Relaxed structures from a DFT study of Zn on Ga's site at the Ga core of the 90° Shockley partial in GaP (F-43m)

They can include metastable forms and reference structures, such as a clean host or a free molecule. Learned potentials proposed many of the starting structures, and made any amorphous part.

The defect in the dipole's cell (Ga287P288Zn, charge -1), relaxed in r2SCAN:
576
Lattice="18.8726 -18.9398 0.0166 21.1277 18.9398 -0.0294 0 0 15.4207" pbc="T T T"
Ga 21.847 -15.379 0.011
P 15.072 -13.01 0.01
P 21.75 -13.015 0.007
Ga 17.307 -12.219 0.011
P 10.559 -9.852 0.021
P 17.278 -9.854 0.008
Ga 19.511 -9.07 0.006
P 19.548 -6.705 0.006
P 26.16 -6.72 0.002
Ga 28.376 -5.966 0.021
Ga 8.265 -5.868 0.016
Ga 15.104 -5.893 0.001
Ga 21.776 -5.915 0.003
P 28.438 -3.595 0.016
P 34.83 -3.647 -0.008
P 8.177 -3.511 0.013
P 21.9 -3.549 0.001
Ga 3.655 -2.751 0.013
Ga 17.499 -2.75 0
P 17.835 -0.403 0.001
Ga 1.049 0.4 0.014
Ga 7.596 0.396 0.046
P 34.078 2.718 0.003
P 20.336 2.762 -0.003
P 13.803 2.895 0.002
Ga 22.573 3.563 -0.006
Ga 36.305 3.567 -0.012
P 16.068 5.941 0.011
P 22.682 5.924 -0.002
P 29.431 5.87 0.034
Ga 11.688 6.701 0.002
Ga 18.265 6.715 -0.001
Ga 24.92 6.707 0.003
Ga 31.677 6.696 0.001
P 11.665 9.048 -0.015
P 18.294 9.072 0.004
P 24.955 9.073 -0.001
Ga 13.873 9.805 0.03
Ga 20.5 9.866 -0.005
Ga 27.19 9.871 0.01
P 20.463 12.229 -0.009
P 27.165 12.238 -0.006
Ga 16.045 12.942 -0.006
Ga 22.677 13.022 -0.012
P 22.565 15.383 -0.023
Ga 18.121 16.15 -0.021
P 3.295 -0.398 0.066
Ga 29.414 3.48 0.089
P 13.85 12.156 0.068
Ga 30.658 -2.895 0.224
Ga 13.386 0.614 0.231
P 31.261 -0.599 0.75
Ga 11.158 0.609 1.298
P 33.326 -0.599 1.641
P 11.777 -3.421 1.788
P 10.557 2.831 1.824
P 16.32 -16.168 1.934
Ga 18.541 -15.369 1.938
P 18.429 -13.011 1.935
P 25.045 -12.985 1.912
Ga 13.915 -12.247 1.94
Ga 20.65 -12.225 1.934
P 13.911 -9.862 1.933
P 20.615 -9.864 1.931
P 27.221 -9.867 1.915
Ga 16.158 -9.064 1.938
Ga 22.831 -9.072 1.931
Ga 29.444 -9.148 1.928
P 29.43 -6.808 1.936
P 16.198 -6.693 1.941
P 22.859 -6.712 1.929
P 9.452 -6.624 1.939
Ga 18.446 -5.91 1.935
Ga 25.076 -5.94 1.927
Ga 11.714 -5.803 1.874
P 25.169 -3.576 1.922
P 4.824 -3.525 1.948
P 18.574 -3.546 1.938
Ga 33.748 -2.923 1.933
Ga 27.381 -2.823 1.937
Ga 14.129 -2.68 1.903
Ga 20.821 -2.746 1.925
P 27.708 -0.46 1.868
P 21.147 -0.393 1.906
Ga 23.409 0.408 1.857
Ga 37.751 0.413 1.893
P 4.07 2.764 1.92
P 17.034 2.763 1.925
P 23.699 2.761 1.911
Ga 32.836 3.44 1.932
Ga 25.976 3.527 1.919
Ga 6.246 3.605 1.888
Ga 19.243 3.553 1.927
Zn 12.715 3.672 1.908
P 32.793 5.843 1.919
P 19.357 5.916 1.927
P 26.055 5.901 1.924
P 12.763 5.982 1.925
Ga 8.38 6.728 1.873
Ga 14.949 6.711 1.932
Ga 21.572 6.715 1.926
P 14.989 9.06 1.95
P 21.611 9.08 1.925
P 28.335 9.072 1.938
Ga 17.184 9.845 1.932
Ga 23.836 9.875 1.925
P 17.149 12.201 1.931
P 23.81 12.242 1.919
Ga 19.344 13.004 1.92
Ga 26.04 13.05 1.924
P 19.232 15.364 1.906
Ga 21.425 16.171 1.903
P 21.102 18.532 1.905
Ga 9.44 -9.018 1.952
Ga 31.626 -6.061 2.039
Ga 7.06 -2.677 1.979
P 14.633 -0.372 1.978
Ga 4.45 0.409 1.977
Ga 16.828 0.403 1.951
Ga 28.309 6.681 1.965
P 6.734 -0.324 2.098
P 30.49 2.658 2.067
P 31.586 -3.719 2.172
Ga 29.859 0.368 2.378
P 11.33 -0.343 3.525
Ga 26.601 0.387 3.746
Ga 34.297 0.389 3.715
Ga 9.485 3.636 3.741
Ga 26.122 -9.119 3.846
P 12.816 -6.627 3.834
Ga 24.12 -2.766 3.845
Ga 10.767 -2.626 3.769
P 24.396 -0.407 3.82
P 36.591 -0.413 3.76
Ga 1.071 0.405 3.84
P 34.048 2.739 3.837
P 13.735 2.764 3.807
P 20.349 2.763 3.849
P 7.275 2.89 3.843
Ga 22.586 3.559 3.842
Ga 36.298 3.555 3.825
P 22.695 5.926 3.848
P 9.474 5.985 3.793
Ga 11.685 6.738 3.824
Ga 24.933 6.717 3.849
P 24.976 9.092 3.848
P 20.455 12.216 3.847
P 27.22 12.296 3.846
Ga 22.667 13.012 3.844
P 22.55 15.372 3.833
Ga 18.121 16.17 3.825
P 19.647 -16.174 3.864
Ga 21.856 -15.379 3.867
P 15.068 -13.021 3.862
P 21.747 -13.021 3.861
Ga 17.305 -12.227 3.861
Ga 23.955 -12.234 3.853
P 10.56 -9.86 3.873
P 17.28 -9.863 3.86
P 23.911 -9.879 3.855
Ga 19.512 -9.076 3.858
Ga 12.795 -9.018 3.854
P 26.118 -6.775 3.854
P 19.55 -6.713 3.857
Ga 28.338 -6.093 3.862
Ga 15.084 -5.866 3.865
Ga 21.775 -5.917 3.854
Ga 8.339 -5.761 3.872
P 28.33 -3.769 3.851
P 21.896 -3.555 3.85
P 34.837 -3.62 3.877
P 15.183 -3.499 3.873
P 8.361 -3.351 3.875
Ga 3.633 -2.761 3.864
Ga 17.473 -2.733 3.864
P 3.297 -0.403 3.861
P 17.831 -0.388 3.912
Ga 13.542 0.415 3.899
Ga 20.083 0.406 3.865
P 27.075 2.718 3.871
Ga 15.925 3.525 3.855
P 16.038 5.895 3.853
P 29.426 5.863 3.919
Ga 18.242 6.686 3.852
Ga 31.678 6.684 3.856
P 18.282 9.049 3.854
P 11.661 9.08 3.862
Ga 13.881 9.796 3.881
Ga 20.489 9.853 3.852
Ga 27.216 9.908 3.858
P 13.867 12.137 3.926
Ga 16.045 12.959 3.865
Ga 29.399 3.474 3.985
Ga 30.445 -2.923 4.102
Ga 7.735 0.587 4.096
P 29.877 -0.613 4.646
Ga 9.958 0.582 5.16
P 27.804 -0.604 5.512
P 33.418 -0.464 5.691
Ga 37.726 0.402 5.699
P 10.523 2.828 5.673
Ga 12.741 3.557 5.733
Ga 8.381 6.723 5.729
P 21.114 18.541 5.732
P 16.299 -16.176 5.784
Ga 18.527 -15.38 5.79
P 18.42 -13.019 5.791
P 25.041 -12.981 5.796
Ga 13.948 -12.209 5.789
Ga 20.643 -12.233 5.789
P 20.608 -9.871 5.788
P 27.221 -9.867 5.776
P 13.927 -9.838 5.778
Ga 16.171 -9.057 5.785
Ga 22.824 -9.081 5.78
Ga 29.435 -9.121 5.802
Ga 9.44 -9.023 5.8
P 29.428 -6.78 5.813
P 16.21 -6.694 5.78
P 22.847 -6.723 5.784
P 9.451 -6.63 5.798
Ga 25.064 -5.965 5.782
Ga 18.455 -5.912 5.783
Ga 11.71 -5.81 5.781
P 4.801 -3.551 5.785
P 18.585 -3.552 5.779
P 25.135 -3.61 5.781
P 11.764 -3.424 5.779
Ga 27.343 -2.913 5.761
Ga 20.829 -2.751 5.78
Ga 33.729 -2.832 5.789
Ga 7.021 -2.692 5.782
Ga 14.09 -2.675 5.826
P 21.159 -0.399 5.785
Ga 4.294 0.399 5.82
Ga 16.684 0.406 5.836
Ga 23.387 0.418 5.766
P 4.06 2.766 5.785
P 17.031 2.757 5.783
P 23.683 2.77 5.778
Ga 19.25 3.543 5.778
Ga 32.919 3.547 5.804
Ga 6.242 3.609 5.787
Ga 25.945 3.555 5.773
P 12.748 5.922 5.755
P 19.355 5.91 5.778
P 26.044 5.92 5.784
P 32.842 5.914 5.781
Ga 14.956 6.681 5.781
Ga 21.574 6.706 5.775
Ga 28.296 6.705 5.82
P 14.976 9.035 5.806
P 21.61 9.071 5.777
P 28.33 9.086 5.793
Ga 17.179 9.822 5.781
Ga 23.834 9.863 5.776
P 17.152 12.179 5.781
P 23.802 12.227 5.77
Ga 19.342 13.005 5.772
Ga 26.029 13.031 5.768
P 19.23 15.37 5.757
Ga 21.426 16.177 5.759
Ga 31.634 -6.049 5.865
P 6.481 -0.38 5.854
P 14.394 -0.333 5.948
P 30.684 2.706 5.926
P 31.603 -3.704 5.95
Ga 31.282 0.41 6.231
P 9.797 -0.369 7.372
Ga 10.405 -2.659 7.616
P 24.55 -0.406 7.631
Ga 26.852 0.391 7.583
Ga 34.532 0.374 7.571
Ga 9.501 3.622 7.616
P 19.636 -16.176 7.721
Ga 21.844 -15.379 7.723
P 15.072 -13.01 7.721
P 21.749 -13.015 7.718
Ga 17.307 -12.22 7.721
Ga 23.949 -12.192 7.71
P 10.559 -9.853 7.731
P 17.278 -9.855 7.717
P 23.922 -9.841 7.711
Ga 19.511 -9.07 7.716
Ga 26.141 -9.078 7.701
Ga 12.804 -9.045 7.71
P 12.844 -6.67 7.689
P 19.548 -6.706 7.716
P 26.159 -6.72 7.712
Ga 28.375 -5.964 7.732
Ga 8.266 -5.869 7.726
Ga 15.106 -5.899 7.712
Ga 21.776 -5.915 7.713
P 28.437 -3.593 7.727
P 34.83 -3.648 7.703
P 8.177 -3.511 7.723
P 15.234 -3.543 7.708
P 21.9 -3.549 7.71
Ga 3.654 -2.752 7.723
Ga 17.502 -2.754 7.711
Ga 24.129 -2.755 7.703
P 17.841 -0.406 7.712
P 36.735 -0.421 7.658
Ga 1.048 0.399 7.725
Ga 20.068 0.405 7.696
P 27.113 2.738 7.675
P 34.077 2.717 7.714
P 7.334 2.777 7.693
P 20.343 2.76 7.708
P 13.813 2.887 7.706
Ga 16.004 3.601 7.709
Ga 22.578 3.563 7.705
Ga 36.304 3.567 7.698
P 16.071 5.946 7.714
P 22.684 5.924 7.708
P 29.432 5.87 7.744
P 9.463 5.966 7.658
Ga 11.679 6.701 7.68
Ga 18.273 6.716 7.708
Ga 24.921 6.708 7.713
Ga 31.677 6.695 7.711
P 11.667 9.044 7.699
P 18.294 9.072 7.713
P 24.956 9.074 7.709
Ga 13.875 9.804 7.734
Ga 20.501 9.866 7.705
Ga 27.191 9.871 7.72
P 20.462 12.228 7.701
P 27.165 12.239 7.704
Ga 16.045 12.94 7.704
Ga 22.676 13.021 7.698
P 22.564 15.382 7.688
Ga 18.12 16.149 7.689
P 3.294 -0.399 7.777
Ga 7.594 0.394 7.758
Ga 29.415 3.48 7.799
P 13.849 12.155 7.779
Ga 30.657 -2.895 7.935
Ga 13.396 0.588 7.943
P 31.26 -0.599 8.46
Ga 11.17 0.586 9.004
P 33.326 -0.599 9.352
P 11.777 -3.424 9.499
P 10.553 2.83 9.534
P 16.318 -16.169 9.645
Ga 18.538 -15.369 9.649
P 18.428 -13.011 9.646
P 25.042 -12.983 9.623
Ga 13.914 -12.248 9.65
Ga 20.648 -12.225 9.644
P 13.911 -9.863 9.644
P 20.614 -9.864 9.641
P 27.219 -9.864 9.625
Ga 16.158 -9.068 9.648
Ga 22.83 -9.071 9.641
Ga 29.441 -9.148 9.639
P 29.43 -6.809 9.646
P 22.858 -6.712 9.639
P 9.452 -6.625 9.649
Ga 18.447 -5.913 9.645
Ga 25.075 -5.94 9.637
Ga 11.714 -5.807 9.584
P 25.168 -3.575 9.632
P 18.577 -3.549 9.649
Ga 33.748 -2.923 9.643
Ga 27.38 -2.821 9.647
Ga 14.132 -2.694 9.614
Ga 20.823 -2.748 9.635
P 27.708 -0.459 9.578
P 21.152 -0.395 9.617
Ga 23.412 0.407 9.567
Ga 37.749 0.412 9.603
P 4.071 2.764 9.631
P 17.046 2.759 9.637
P 23.704 2.761 9.621
Ga 32.836 3.439 9.642
Ga 25.98 3.527 9.629
Ga 6.245 3.608 9.599
Ga 19.257 3.554 9.637
Ga 12.72 3.665 9.609
P 32.793 5.843 9.63
P 19.36 5.917 9.637
P 26.056 5.901 9.635
P 12.761 5.995 9.635
Ga 8.374 6.734 9.583
Ga 14.977 6.708 9.644
Ga 21.577 6.715 9.636
P 21.612 9.08 9.635
P 28.336 9.072 9.648
Ga 17.183 9.839 9.642
Ga 23.837 9.875 9.635
P 17.146 12.196 9.642
P 23.81 12.242 9.629
Ga 19.342 13 9.63
Ga 26.04 13.05 9.634
P 19.229 15.361 9.617
Ga 21.423 16.169 9.614
P 21.1 18.53 9.615
Ga 9.441 -9.019 9.662
P 16.2 -6.698 9.651
Ga 31.626 -6.062 9.749
P 4.823 -3.526 9.658
Ga 7.059 -2.678 9.689
P 14.642 -0.383 9.69
Ga 4.448 0.408 9.688
Ga 16.839 0.396 9.663
Ga 28.31 6.681 9.675
P 14.982 9.054 9.66
P 6.733 -0.325 9.809
P 30.489 2.659 9.777
P 31.585 -3.72 9.883
Ga 29.859 0.368 10.088
P 11.321 -0.345 11.233
Ga 34.296 0.389 11.426
P 12.817 -6.629 11.544
Ga 10.764 -2.634 11.48
P 24.397 -0.407 11.531
P 36.591 -0.414 11.47
Ga 1.069 0.404 11.549
Ga 26.602 0.388 11.457
P 34.047 2.739 11.548
P 13.743 2.765 11.521
P 7.282 2.888 11.547
Ga 36.297 3.555 11.536
Ga 9.485 3.652 11.485
P 9.468 5.993 11.506
P 22.549 15.372 11.543
Ga 18.12 16.169 11.536
P 19.645 -16.175 11.573
Ga 21.853 -15.378 11.576
P 15.068 -13.022 11.573
P 21.746 -13.021 11.571
Ga 17.304 -12.228 11.572
Ga 23.953 -12.232 11.566
P 10.56 -9.861 11.584
P 17.28 -9.864 11.571
P 23.909 -9.878 11.566
Ga 19.511 -9.076 11.569
Ga 26.12 -9.117 11.559
Ga 12.795 -9.02 11.564
P 26.117 -6.774 11.564
P 19.551 -6.713 11.568
Ga 28.337 -6.091 11.572
Ga 15.086 -5.871 11.575
Ga 21.775 -5.917 11.566
Ga 8.339 -5.763 11.583
P 28.329 -3.768 11.561
P 21.896 -3.555 11.562
P 34.837 -3.622 11.587
P 15.187 -3.505 11.582
P 8.36 -3.352 11.585
Ga 3.632 -2.762 11.575
Ga 24.12 -2.766 11.557
Ga 17.476 -2.737 11.573
P 3.295 -0.404 11.571
P 17.835 -0.391 11.624
Ga 13.536 0.388 11.601
Ga 20.087 0.404 11.575
P 27.076 2.719 11.582
P 20.357 2.761 11.558
Ga 15.95 3.538 11.561
Ga 22.593 3.559 11.552
P 16.043 5.902 11.571
P 22.696 5.926 11.558
P 29.426 5.863 11.629
Ga 11.677 6.735 11.568
Ga 18.252 6.688 11.565
Ga 24.935 6.718 11.56
Ga 31.679 6.684 11.566
P 18.282 9.05 11.566
P 11.663 9.075 11.567
P 24.976 9.093 11.559
Ga 13.883 9.795 11.597
Ga 20.49 9.853 11.563
Ga 27.217 9.908 11.568
P 13.866 12.136 11.636
P 20.454 12.216 11.557
P 27.22 12.295 11.557
Ga 16.045 12.957 11.576
Ga 22.667 13.012 11.554
Ga 29.4 3.474 11.696
Ga 30.445 -2.923 11.812
Ga 7.735 0.581 11.809
P 29.878 -0.613 12.357
Ga 9.954 0.582 12.879
P 27.804 -0.604 13.223
P 33.418 -0.464 13.401
Ga 37.726 0.402 13.41
P 10.525 2.826 13.395
P 21.113 18.541 13.443
P 16.299 -16.176 13.495
Ga 18.527 -15.38 13.5
P 18.42 -13.019 13.502
P 25.041 -12.982 13.505
Ga 13.948 -12.209 13.5
Ga 20.643 -12.233 13.501
P 20.608 -9.871 13.499
P 27.222 -9.866 13.486
P 13.927 -9.838 13.489
Ga 16.171 -9.057 13.497
Ga 22.824 -9.081 13.493
Ga 29.436 -9.121 13.514
Ga 9.44 -9.022 13.511
P 29.428 -6.781 13.519
P 16.21 -6.693 13.492
P 22.847 -6.723 13.495
P 9.451 -6.629 13.508
Ga 25.064 -5.965 13.493
Ga 18.455 -5.911 13.495
Ga 11.71 -5.81 13.491
P 4.8 -3.551 13.495
P 18.585 -3.552 13.491
P 25.135 -3.609 13.492
P 11.766 -3.423 13.489
Ga 27.344 -2.913 13.472
Ga 20.829 -2.751 13.491
Ga 33.73 -2.832 13.5
Ga 7.021 -2.692 13.494
Ga 14.091 -2.671 13.53
P 21.159 -0.399 13.497
Ga 4.292 0.399 13.529
Ga 16.681 0.406 13.542
Ga 23.386 0.419 13.477
P 4.059 2.767 13.49
P 17.033 2.756 13.489
P 23.683 2.771 13.49
Ga 19.251 3.543 13.482
Ga 32.919 3.547 13.515
Ga 6.242 3.608 13.495
Ga 12.743 3.557 13.477
Ga 25.945 3.555 13.485
P 12.748 5.923 13.479
P 19.355 5.91 13.491
P 26.044 5.92 13.495
P 32.842 5.914 13.492
Ga 8.38 6.724 13.455
Ga 14.956 6.681 13.507
Ga 21.574 6.706 13.486
Ga 28.296 6.705 13.53
P 14.976 9.036 13.521
P 21.61 9.071 13.488
P 28.33 9.086 13.504
Ga 17.18 9.823 13.495
Ga 23.834 9.863 13.486
P 17.152 12.179 13.492
P 23.802 12.227 13.48
Ga 19.342 13.005 13.483
Ga 26.029 13.031 13.479
P 19.23 15.37 13.468
Ga 21.425 16.177 13.469
Ga 31.634 -6.049 13.576
P 6.479 -0.38 13.565
P 30.684 2.706 13.638
P 31.603 -3.704 13.66
P 14.391 -0.327 13.655
Ga 31.282 0.41 13.942
P 9.797 -0.373 15.081
Ga 10.405 -2.656 15.326
P 24.549 -0.406 15.343
Ga 26.851 0.391 15.294
Ga 34.533 0.375 15.282
P 19.638 -16.175 15.43
Ga 23.951 -12.194 15.422
P 23.923 -9.842 15.421
Ga 26.143 -9.079 15.414
Ga 12.803 -9.043 15.421
P 12.844 -6.667 15.399
P 15.231 -3.536 15.417
Ga 24.129 -2.755 15.414
P 36.736 -0.42 15.369
Ga 20.063 0.407 15.405
P 27.112 2.737 15.387
P 7.326 2.777 15.396
Ga 9.5 3.61 15.356
Ga 15.979 3.589 15.409
P 9.47 5.96 15.37
